Relaxed structures: LaTa2Ru3

One point defect at a time was put into LaTa2Ru3: La vacancy; Ru-on-Ta antisite; Ru interstitial. The perfect cell has 24 atoms. Its lattice was held, and the atoms relaxed.

LaTa2Ru3 (P4/mmm), relaxed in PBEsol:
{"group": "P4/mmm", "cell": {"a": 3.132, "c": 10.687}, "sites": [["La", "1a", 0, 0, 0], ["Ru", "1d", 0.5, 0.5, 0.5], ["Ru", "2h", 0.5, 0.5, 0.2166], ["Ta", "2g", 0, 0, 0.345]]}

A neutral La vacancy in LaTa2Ru3 (P4/mmm), 24-atom cell, relaxed in r2SCAN:
{"group": "I4/mmm", "cell": {"a": 6.309, "c": 21.614}, "sites": [["La", "2b", 0, 0, 0.5], ["La", "4c", 0, 0.5, 0], ["Ru", "8f", 0.25, 0.25, 0.25], ["Ru", "16m", 0.2479, 0.2479, 0.3905], ["Ta", "4e", 0, 0, 0.1712], ["Ta", "4e", 0, 0, 0.3266], ["Ta", "8g", 0, 0.5, 0.1724]]}

A neutral La vacancy in LaTa2Ru3 (P4/mmm), 24-atom cell, relaxed in PBEsol:
{"group": "I4/mmm", "cell": {"a": 6.264, "c": 21.373}, "sites": [["La", "2b", 0, 0, 0.5], ["La", "4c", 0, 0.5, 0], ["Ru", "8f", 0.25, 0.25, 0.25], ["Ru", "16m", 0.2482, 0.2482, 0.3924], ["Ta", "4e", 0, 0, 0.171], ["Ta", "4e", 0, 0, 0.3273], ["Ta", "8g", 0, 0.5, 0.1719]]}

A neutral Ru-on-Ta antisite in LaTa2Ru3 (P4/mmm), 24-atom cell, relaxed in r2SCAN:
{"group": "I4mm", "cell": {"a": 6.309, "c": 21.614}, "sites": [["La", "2a", 0, 0, 0.4855], ["La", "2a", 0, 0, 0.9893], ["La", "4b", 0, 0.5, 0.0128], ["Ru", "2a", 0, 0, 0.1778], ["Ru", "8c", 0.2443, 0.2443, 0.7501], ["Ru", "8c", 0.249, 0.249, 0.3892], ["Ru", "8c", 0.2493, 0.2493, 0.1108], ["Ta", "2a", 0, 0, 0.3198], ["Ta", "2a", 0, 0, 0.6701], ["Ta", "2a", 0, 0, 0.826], ["Ta", "4b", 0, 0.5, 0.1755], ["Ta", "4b", 0, 0.5, 0.3273]]}

A neutral Ru-on-Ta antisite in LaTa2Ru3 (P4/mmm), 24-atom cell, relaxed in PBEsol:
{"group": "I4mm", "cell": {"a": 6.264, "c": 21.373}, "sites": [["La", "2a", 0, 0, 0.4869], ["La", "2a", 0, 0, 0.9921], ["La", "4b", 0, 0.5, 0.0107], ["Ru", "2a", 0, 0, 0.178], ["Ru", "8c", 0.2435, 0.2435, 0.7501], ["Ru", "8c", 0.2487, 0.2487, 0.3909], ["Ru", "8c", 0.2493, 0.2493, 0.109], ["Ta", "2a", 0, 0, 0.3196], ["Ta", "2a", 0, 0, 0.6697], ["Ta", "2a", 0, 0, 0.8277], ["Ta", "4b", 0, 0.5, 0.1747], ["Ta", "4b", 0, 0.5, 0.3275]]}

A neutral Ru interstitial in LaTa2Ru3 (P4/mmm), 24-atom cell, relaxed in r2SCAN:
{"group": "I4/m", "cell": {"a": 6.309, "c": 21.614}, "sites": [["La", "8h", 0.1839, 0.7304, 0.5], ["Ru", "2a", 0, 0, 0], ["Ru", "4d", 0, 0.5, 0.25], ["Ru", "4e", 0, 0, 0.1173], ["Ru", "4e", 0, 0, 0.2517], ["Ru", "4e", 0, 0, 0.3886], ["Ru", "8g", 0, 0.5, 0.1118], ["Ta", "16i", 0.2486, 0.251, 0.1742]]}

A neutral Ru interstitial in LaTa2Ru3 (P4/mmm), 24-atom cell, relaxed in PBEsol:
{"group": "I4/m", "cell": {"a": 6.264, "c": 21.373}, "sites": [["La", "8h", 0.1823, 0.7311, 0], ["Ru", "2b", 0, 0, 0.5], ["Ru", "4d", 0, 0.5, 0.25], ["Ru", "4e", 0, 0, 0.11], ["Ru", "4e", 0, 0, 0.248], ["Ru", "4e", 0, 0, 0.3833], ["Ru", "8g", 0, 0.5, 0.1102], ["Ta", "16i", 0.2485, 0.7485, 0.174]]}
